Relaxed structures from a DFT study of Sn on Ge's site at the 30° Shockley partial in Ge (Fd-3m)

They can include metastable forms and reference structures, such as a clean host or a free molecule. Learned potentials proposed many of the starting structures, and made any amorphous part.

The defect in the dipole's cell (Ge575Sn, charge +2), relaxed in r2SCAN:
576
Lattice="21.4749 -19.7064 0.976 20.3655 19.7064 -0.8394 0 0 16.0607" pbc="T T T"
Ge 12.516 9.414 -0.338
Ge 28.771 10.254 -0.283
Ge 17.222 6.143 -0.165
Ge 26.493 6.964 -0.193
Ge 19.524 9.416 -0.153
Ge 26.471 9.415 -0.203
Ge 14.854 10.228 -0.216
Ge 21.843 10.232 -0.151
Ge 14.884 12.699 -0.19
Ge 24.167 13.513 -0.15
Ge 21.941 2.861 -0.056
Ge 17.277 3.683 -0.096
Ge 24.245 3.685 -0.083
Ge 24.187 6.141 -0.141
Ge 19.544 6.955 -0.138
Ge 21.853 12.693 -0.119
Ge 17.222 13.514 -0.127
Ge 24.208 15.972 -0.078
Ge 17.288 15.977 -0.042
Ge 19.625 16.806 -0.025
Ge 19.745 -0.416 0.086
Ge 15.198 0.402 0.072
Ge 22.045 0.403 0.062
Ge 12.932 -0.43 0.152
Ge 12.969 -2.901 0.286
Ge 26.891 -2.862 0.266
Ge 29.316 -6.981 0.427
Sn 31.68 -3.581 0.437
Ge 10.747 -6.301 0.459
Ge 31.667 -6.214 0.529
Ge 10.739 -3.894 0.456
Ge 8.409 -7.021 0.58
Ge 6.143 -2.893 0.696
Ge 34.171 -2.796 0.905
Ge 6.207 -0.408 0.871
Ge 3.949 0.43 0.975
Ge 41.297 -0.427 1.112
Ge 39.012 0.416 1.179
Ge 4.235 2.887 1.206
Ge 6.602 3.687 1.28
Ge 34.3 -0.359 1.365
Ge 6.649 6.154 1.371
Ge 34.567 3.767 1.502
Ge 34.587 6.207 1.546
Ge 8.998 6.935 1.581
Ge 32.262 2.992 1.723
Ge 13.711 6.132 1.745
Ge 29.959 7.011 1.673
Ge 29.943 9.451 1.694
Ge 11.354 10.244 1.653
Ge 9.599 -0.652 1.789
Ge 11.433 2.81 1.751
Ge 13.754 3.667 1.83
Ge 27.666 6.158 1.802
Ge 16.039 6.954 1.826
Ge 16.028 9.419 1.806
Ge 25.312 10.228 1.814
Ge 25.312 12.679 1.839
Ge 18.456 2.862 1.936
Ge 25.418 2.868 1.924
Ge 20.769 3.678 1.94
Ge 27.711 3.704 1.859
Ge 20.71 6.137 1.879
Ge 23.024 6.954 1.868
Ge 23.001 9.411 1.853
Ge 18.356 10.234 1.851
Ge 18.376 12.697 1.885
Ge 20.7 13.516 1.897
Ge 30.082 -0.372 2.036
Ge 25.554 0.41 2.018
Ge 20.758 15.977 1.978
Ge 23.078 16.807 1.951
Ge 16.285 -0.421 2.133
Ge 23.253 -0.416 2.059
Ge 11.747 0.384 2.133
Ge 18.585 0.406 2.091
Ge 18.768 -16.816 2.202
Ge 21.089 -15.987 2.176
Ge 21.068 -3.689 2.21
Ge 16.421 -2.878 2.226
Ge 23.38 -2.873 2.214
Ge 21.143 -13.526 2.256
Ge 16.529 -12.688 2.313
Ge 23.468 -12.71 2.268
Ge 16.529 -10.236 2.338
Ge 23.485 -10.246 2.302
Ge 18.841 -9.421 2.298
Ge 25.813 -9.434 2.347
Ge 18.816 -6.964 2.283
Ge 25.803 -6.967 2.326
Ge 14.174 -6.166 2.348
Ge 21.13 -6.148 2.272
Ge 14.127 -3.71 2.291
Ge 28.06 -3.68 2.336
Ge 28.132 -6.149 2.407
Ge 9.581 -3.008 2.43
Ge 32.25 0.634 2.365
Ge 30.493 -10.286 2.513
Ge 11.897 -9.46 2.458
Ge 11.881 -7.021 2.479
Ge 30.348 -2.783 2.495
Ge 32.851 -6.985 2.586
Ge 7.254 -6.216 2.606
Ge 7.277 -3.777 2.651
Ge 35.196 -6.175 2.783
Ge 7.579 0.378 2.798
Ge 35.279 -3.707 2.899
Ge 37.633 -2.9 2.963
Ge 2.834 -0.426 2.975
Ge 0.549 0.416 3.041
Ge 37.902 -0.439 3.183
Ge 35.652 0.417 3.294
Ge 7.802 2.824 3.271
Ge 35.707 2.897 3.462
Ge 10.176 6.078 3.625
Ge 33.432 7.012 3.572
Ge 10.172 3.582 3.685
Ge 31.102 3.884 3.695
Ge 31.095 6.292 3.692
Ge 12.513 6.926 3.729
Ge 12.52 9.407 3.686
Ge 28.788 10.238 3.731
Ge 26.504 6.969 3.819
Ge 26.477 9.421 3.811
Ge 14.853 10.233 3.803
Ge 14.875 12.707 3.833
Ge 14.947 2.852 3.882
Ge 28.864 2.908 3.873
Ge 17.27 3.676 3.922
Ge 24.253 3.683 3.93
Ge 17.215 6.138 3.851
Ge 24.198 6.141 3.872
Ge 19.538 6.953 3.877
Ge 19.523 9.415 3.861
Ge 21.843 10.233 3.863
Ge 21.859 12.695 3.893
Ge 17.215 13.513 3.896
Ge 24.177 13.515 3.863
Ge 24.229 15.976 3.931
Ge 28.9 0.444 4.009
Ge 21.949 2.863 3.957
Ge 17.287 15.975 3.995
Ge 19.617 16.806 4.003
Ge 19.793 -0.414 4.087
Ge 26.641 -0.412 4.079
Ge 15.073 0.399 4.121
Ge 22.092 0.406 4.064
Ge 22.223 -16.817 4.179
Ge 17.642 -15.976 4.232
Ge 24.561 -15.987 4.196
Ge 17.593 -3.696 4.233
Ge 19.896 -2.872 4.206
Ge 12.764 -0.455 4.23
Ge 17.678 -13.519 4.303
Ge 24.624 -13.525 4.281
Ge 19.992 -12.701 4.272
Ge 26.962 -12.715 4.343
Ge 19.998 -10.241 4.304
Ge 22.317 -9.427 4.306
Ge 15.346 -6.972 4.344
Ge 22.296 -6.967 4.29
Ge 17.653 -6.152 4.292
Ge 24.617 -6.154 4.317
Ge 24.546 -3.694 4.254
Ge 12.97 -2.903 4.307
Ge 26.855 -2.864 4.296
Ge 13.069 -10.263 4.435
Ge 26.989 -10.244 4.369
Ge 15.37 -9.423 4.355
Ge 29.336 -6.951 4.442
Ge 29.328 -9.435 4.49
Ge 10.7 -6.173 4.482
Ge 31.674 -6.098 4.537
Ge 10.681 -3.71 4.487
Ge 31.685 -3.6 4.499
Ge 8.406 -7.02 4.596
Ge 6.186 -2.924 4.701
Ge 6.403 -0.457 4.818
Ge 34.081 -2.855 4.881
Ge 4.101 0.409 4.939
Ge 32.315 0.635 4.932
Ge 41.234 -0.427 5.175
Ge 4.258 2.878 5.21
Ge 34.455 -0.422 5.263
Ge 38.947 0.415 5.254
Ge 6.618 3.681 5.275
Ge 6.66 6.151 5.375
Ge 34.587 3.779 5.486
Ge 32.292 2.988 5.603
Ge 34.594 6.215 5.556
Ge 9.004 6.938 5.591
Ge 29.955 7.017 5.739
Ge 29.943 9.455 5.736
Ge 11.348 10.267 5.657
Ge 11.402 2.792 5.782
Ge 13.702 6.117 5.768
Ge 27.658 6.168 5.828
Ge 16.032 6.946 5.843
Ge 16.027 9.413 5.82
Ge 25.31 10.225 5.828
Ge 30.266 -0.367 5.925
Ge 18.46 2.863 5.947
Ge 25.411 2.87 5.949
Ge 13.737 3.647 5.852
Ge 27.701 3.715 5.875
Ge 20.713 6.138 5.89
Ge 23.026 6.954 5.878
Ge 23 9.41 5.866
Ge 18.357 10.227 5.866
Ge 18.38 12.69 5.898
Ge 25.307 12.676 5.86
Ge 20.705 13.513 5.909
Ge 20.772 3.68 5.952
Ge 20.771 15.974 5.989
Ge 23.092 16.808 5.959
Ge 16.322 -0.423 6.097
Ge 23.222 -0.416 6.108
Ge 18.613 0.407 6.072
Ge 25.514 0.413 6.082
Ge 18.759 -16.817 6.228
Ge 21.082 -15.985 6.199
Ge 21.058 -3.69 6.231
Ge 16.424 -2.88 6.231
Ge 23.367 -2.873 6.238
Ge 21.139 -13.524 6.275
Ge 16.535 -12.684 6.323
Ge 23.464 -12.703 6.287
Ge 23.486 -10.239 6.318
Ge 18.841 -9.42 6.316
Ge 18.813 -6.964 6.304
Ge 25.809 -6.958 6.34
Ge 21.126 -6.149 6.291
Ge 14.132 -3.714 6.311
Ge 28.102 -3.662 6.329
Ge 11.575 0.357 6.255
Ge 16.53 -10.233 6.353
Ge 11.898 -9.463 6.446
Ge 25.816 -9.426 6.364
Ge 11.886 -7.026 6.442
Ge 14.179 -6.169 6.356
Ge 28.141 -6.134 6.417
Ge 30.437 -2.803 6.413
Ge 30.496 -10.282 6.526
Ge 32.839 -6.952 6.591
Ge 7.247 -6.222 6.627
Ge 9.55 -2.998 6.578
Ge 7.256 -3.785 6.699
Ge 35.183 -6.162 6.809
Ge 35.226 -3.691 6.911
Ge 2.905 -0.423 6.933
Ge 7.393 0.417 6.92
Ge 37.588 -2.889 6.975
Ge 0.617 0.418 7.012
Ge 37.745 -0.419 7.245
Ge 9.53 -0.646 7.252
Ge 7.766 2.848 7.304
Ge 35.442 0.447 7.367
Ge 35.658 2.915 7.482
Ge 10.167 6.084 7.643
Ge 33.434 7.013 7.586
Ge 10.155 3.591 7.707
Ge 31.159 3.701 7.692
Ge 31.14 6.164 7.699
Ge 12.506 6.935 7.741
Ge 12.514 9.42 7.692
Ge 28.771 10.255 7.747
Ge 26.49 6.97 7.838
Ge 26.469 9.419 7.828
Ge 14.853 10.232 7.814
Ge 14.88 12.703 7.841
Ge 29.074 0.448 7.947
Ge 14.964 2.848 7.893
Ge 28.868 2.897 7.872
Ge 17.278 3.682 7.935
Ge 24.242 3.687 7.947
Ge 17.223 6.143 7.865
Ge 24.185 6.143 7.89
Ge 19.545 6.954 7.892
Ge 19.525 9.415 7.877
Ge 21.844 10.231 7.879
Ge 21.854 12.692 7.911
Ge 17.219 13.513 7.903
Ge 24.168 13.513 7.88
Ge 21.938 2.862 7.974
Ge 17.283 15.977 7.989
Ge 24.213 15.972 7.952
Ge 19.622 16.807 8.005
Ge 19.742 -0.416 8.116
Ge 26.766 -0.41 8.058
Ge 15.199 0.4 8.102
Ge 22.041 0.405 8.092
Ge 22.24 -16.816 8.187
Ge 24.575 -15.989 8.2
Ge 19.882 -2.873 8.224
Ge 12.932 -0.43 8.182
Ge 17.616 -15.984 8.252
Ge 17.665 -13.523 8.32
Ge 24.631 -13.526 8.289
Ge 19.983 -12.705 8.29
Ge 19.998 -10.243 8.319
Ge 22.318 -9.426 8.322
Ge 22.301 -6.964 8.304
Ge 17.641 -6.151 8.309
Ge 24.624 -6.149 8.33
Ge 17.58 -3.693 8.251
Ge 24.565 -3.687 8.258
Ge 12.969 -2.901 8.316
Ge 26.889 -2.864 8.296
Ge 26.97 -12.722 8.353
Ge 26.991 -10.249 8.382
Ge 15.363 -9.429 8.371
Ge 15.334 -6.977 8.362
Ge 13.051 -10.246 8.451
Ge 29.328 -9.434 8.504
Ge 29.331 -6.949 8.456
Ge 10.747 -6.301 8.489
Ge 10.739 -3.894 8.486
Ge 31.669 -3.596 8.493
Ge 8.409 -7.02 8.61
Ge 31.666 -6.094 8.558
Ge 6.146 -2.893 8.726
Ge 34.041 -2.836 8.916
Ge 6.208 -0.408 8.902
Ge 3.951 0.431 9.005
Ge 41.296 -0.426 9.143
Ge 39.01 0.415 9.21
Ge 4.237 2.889 9.237
Ge 6.604 3.689 9.31
Ge 34.264 -0.389 9.386
Ge 6.651 6.157 9.401
Ge 34.565 3.768 9.532
Ge 34.587 6.208 9.576
Ge 8.999 6.939 9.61
Ge 32.259 3 9.75
Ge 29.958 7.013 9.702
Ge 29.943 9.452 9.724
Ge 11.349 10.265 9.671
Ge 9.599 -0.653 9.82
Ge 11.434 2.809 9.781
Ge 13.713 6.129 9.771
Ge 27.664 6.163 9.83
Ge 16.029 9.421 9.835
Ge 25.312 10.229 9.845
Ge 13.755 3.664 9.859
Ge 27.707 3.71 9.883
Ge 20.71 6.137 9.91
Ge 16.039 6.955 9.856
Ge 23.024 6.954 9.899
Ge 23.001 9.411 9.884
Ge 18.357 10.233 9.88
Ge 18.376 12.696 9.914
Ge 25.313 12.68 9.87
Ge 20.701 13.516 9.926
Ge 30.092 -0.391 10.043
Ge 25.549 0.411 10.043
Ge 18.456 2.862 9.967
Ge 25.415 2.869 9.953
Ge 20.769 3.679 9.971
Ge 20.763 15.976 10.003
Ge 23.081 16.807 9.979
Ge 23.249 -0.415 10.087
Ge 18.585 0.406 10.121
Ge 18.768 -16.817 10.232
Ge 21.089 -15.987 10.206
Ge 21.062 -3.689 10.238
Ge 23.372 -2.872 10.239
Ge 16.284 -0.421 10.164
Ge 11.748 0.383 10.163
Ge 21.143 -13.526 10.286
Ge 16.529 -12.688 10.343
Ge 23.468 -12.709 10.299
Ge 23.485 -10.245 10.332
Ge 18.84 -9.421 10.329
Ge 18.815 -6.964 10.314
Ge 21.128 -6.148 10.302
Ge 14.126 -3.71 10.323
Ge 28.083 -3.68 10.346
Ge 16.419 -2.878 10.258
Ge 16.528 -10.236 10.368
Ge 25.814 -9.433 10.377
Ge 25.801 -6.967 10.355
Ge 14.173 -6.165 10.379
Ge 28.13 -6.147 10.435
Ge 30.405 -2.821 10.412
Ge 32.242 0.644 10.388
Ge 30.495 -10.281 10.541
Ge 11.897 -9.459 10.488
Ge 11.881 -7.02 10.509
Ge 9.583 -3.008 10.461
Ge 32.843 -6.954 10.603
Ge 7.255 -6.217 10.637
Ge 7.278 -3.777 10.681
Ge 35.192 -6.168 10.814
Ge 7.58 0.378 10.828
Ge 35.239 -3.7 10.909
Ge 37.609 -2.899 10.979
Ge 2.835 -0.426 11.004
Ge 0.549 0.417 11.07
Ge 37.893 -0.44 11.21
Ge 35.634 0.398 11.314
Ge 7.802 2.824 11.3
Ge 35.7 2.884 11.487
Ge 33.431 7.013 11.602
Ge 10.173 3.582 11.714
Ge 31.101 3.887 11.723
Ge 10.176 6.078 11.653
Ge 31.093 6.294 11.722
Ge 12.521 9.404 11.7
Ge 12.514 6.924 11.75
Ge 26.477 9.421 11.842
Ge 14.852 10.235 11.83
Ge 28.789 10.237 11.762
Ge 14.947 2.852 11.912
Ge 28.864 2.906 11.886
Ge 17.215 6.138 11.881
Ge 24.198 6.141 11.903
Ge 19.538 6.953 11.908
Ge 26.505 6.968 11.85
Ge 19.523 9.415 11.891
Ge 21.842 10.233 11.894
Ge 14.874 12.71 11.862
Ge 21.859 12.695 11.923
Ge 17.215 13.514 11.924
Ge 24.177 13.515 11.893
Ge 28.892 0.441 12.007
Ge 21.949 2.863 11.988
Ge 17.27 3.676 11.952
Ge 24.253 3.683 11.96
Ge 17.288 15.977 12.005
Ge 24.229 15.976 11.961
Ge 19.618 16.806 12.022
Ge 19.793 -0.414 12.118
Ge 26.634 -0.412 12.102
Ge 22.092 0.406 12.094
Ge 22.224 -16.817 12.209
Ge 24.562 -15.987 12.226
Ge 19.897 -2.872 12.237
Ge 15.073 0.399 12.152
Ge 17.636 -15.982 12.261
Ge 17.675 -13.523 12.332
Ge 24.624 -13.525 12.311
Ge 19.989 -12.704 12.302
Ge 19.997 -10.243 12.333
Ge 22.316 -9.429 12.335
Ge 22.295 -6.968 12.32
Ge 17.653 -6.152 12.322
Ge 24.616 -6.156 12.346
Ge 17.593 -3.696 12.264
Ge 24.545 -3.696 12.268
Ge 12.97 -2.903 12.339
Ge 26.853 -2.864 12.301
Ge 12.764 -0.455 12.261
Ge 26.962 -12.715 12.373
Ge 26.989 -10.245 12.399
Ge 15.369 -9.423 12.385
Ge 15.346 -6.972 12.375
Ge 13.069 -10.262 12.465
Ge 29.328 -9.436 12.52
Ge 29.335 -6.952 12.468
Ge 10.7 -6.172 12.513
Ge 10.682 -3.71 12.519
Ge 31.682 -3.601 12.472
Ge 8.406 -7.021 12.628
Ge 31.673 -6.099 12.57
Ge 6.187 -2.924 12.732
Ge 6.404 -0.457 12.848
Ge 34.074 -2.858 12.917
Ge 4.101 0.408 12.969
Ge 32.309 0.64 12.954
Ge 41.231 -0.428 13.201
Ge 4.258 2.877 13.24
Ge 34.444 -0.424 13.296
Ge 38.944 0.415 13.28
Ge 6.617 3.679 13.305
Ge 6.659 6.148 13.404
Ge 34.587 3.779 13.511
Ge 32.292 2.99 13.632
Ge 34.594 6.215 13.584
Ge 9.004 6.935 13.62
Ge 11.356 10.244 13.675
Ge 11.402 2.792 13.812
Ge 13.7 6.12 13.795
Ge 29.955 7.016 13.77
Ge 16.026 9.413 13.848
Ge 29.943 9.453 13.767
Ge 30.24 -0.334 13.927
Ge 13.736 3.649 13.881
Ge 27.706 3.705 13.9
Ge 20.713 6.138 13.921
Ge 27.661 6.16 13.856
Ge 16.032 6.946 13.872
Ge 23.026 6.953 13.909
Ge 23 9.41 13.897
Ge 18.356 10.228 13.895
Ge 25.31 10.224 13.859
Ge 18.38 12.692 13.926
Ge 25.307 12.675 13.891
Ge 20.705 13.514 13.938
Ge 18.461 2.863 13.978
Ge 25.413 2.869 13.978
Ge 20.773 3.679 13.983
Ge 20.767 15.975 14.015
Ge 23.089 16.808 13.987
Ge 16.323 -0.422 14.129
Ge 23.224 -0.418 14.137
Ge 18.614 0.407 14.103
Ge 25.515 0.412 14.11
Ge 21.081 -15.986 14.228
Ge 18.758 -16.817 14.255
Ge 21.138 -13.524 14.305
Ge 23.463 -12.704 14.317
Ge 23.485 -10.24 14.347
Ge 18.842 -9.42 14.346
Ge 18.814 -6.963 14.334
Ge 21.127 -6.149 14.321
Ge 14.133 -3.714 14.343
Ge 21.065 -3.69 14.259
Ge 28.068 -3.664 14.336
Ge 16.426 -2.879 14.263
Ge 23.376 -2.874 14.263
Ge 30.366 -2.76 14.319
Ge 11.575 0.358 14.285
Ge 16.535 -12.684 14.352
Ge 16.53 -10.233 14.383
Ge 25.815 -9.429 14.394
Ge 25.809 -6.961 14.37
Ge 14.179 -6.169 14.387
Ge 28.141 -6.139 14.444
Ge 11.898 -9.464 14.476
Ge 11.886 -7.026 14.473
Ge 30.495 -10.287 14.555
Ge 32.849 -6.985 14.608
Ge 9.549 -2.998 14.609
Ge 7.246 -6.222 14.658
Ge 7.254 -3.785 14.73
Ge 35.185 -6.163 14.842
Ge 35.263 -3.688 14.932
Ge 37.614 -2.888 14.991
Ge 2.903 -0.424 14.962
Ge 0.615 0.416 15.04
Ge 7.393 0.416 14.951
Ge 9.529 -0.646 15.282
Ge 37.748 -0.418 15.272
Ge 7.765 2.847 15.335
Ge 35.448 0.459 15.39
Ge 35.661 2.923 15.508
Ge 33.435 7.011 15.616
Ge 10.154 3.59 15.737
Ge 31.161 3.698 15.725
Ge 10.167 6.083 15.674
Ge 31.141 6.161 15.73
Ge 12.506 6.932 15.772
Ge 14.962 2.851 15.924
Ge 28.87 2.893 15.905
Ge 29.072 0.444 15.982
Ge 26.763 -0.409 16.089
Ge 22.237 -16.819 16.216
Ge 24.572 -15.993 16.23
Ge 17.619 -15.981 16.281
Ge 24.626 -13.532 16.319
Ge 19.985 -12.704 16.32
Ge 19.999 -10.243 16.35
Ge 22.303 -6.964 16.334
Ge 17.642 -6.151 16.339
Ge 17.585 -3.693 16.281
Ge 24.568 -3.688 16.29
Ge 19.889 -2.873 16.254
Ge 17.667 -13.521 16.35
Ge 26.964 -12.733 16.383
Ge 26.981 -10.264 16.412
Ge 15.364 -9.43 16.401
Ge 22.319 -9.426 16.352
Ge 15.335 -6.977 16.393
Ge 24.626 -6.15 16.361
Ge 13.052 -10.247 16.481
Ge 29.314 -9.457 16.534
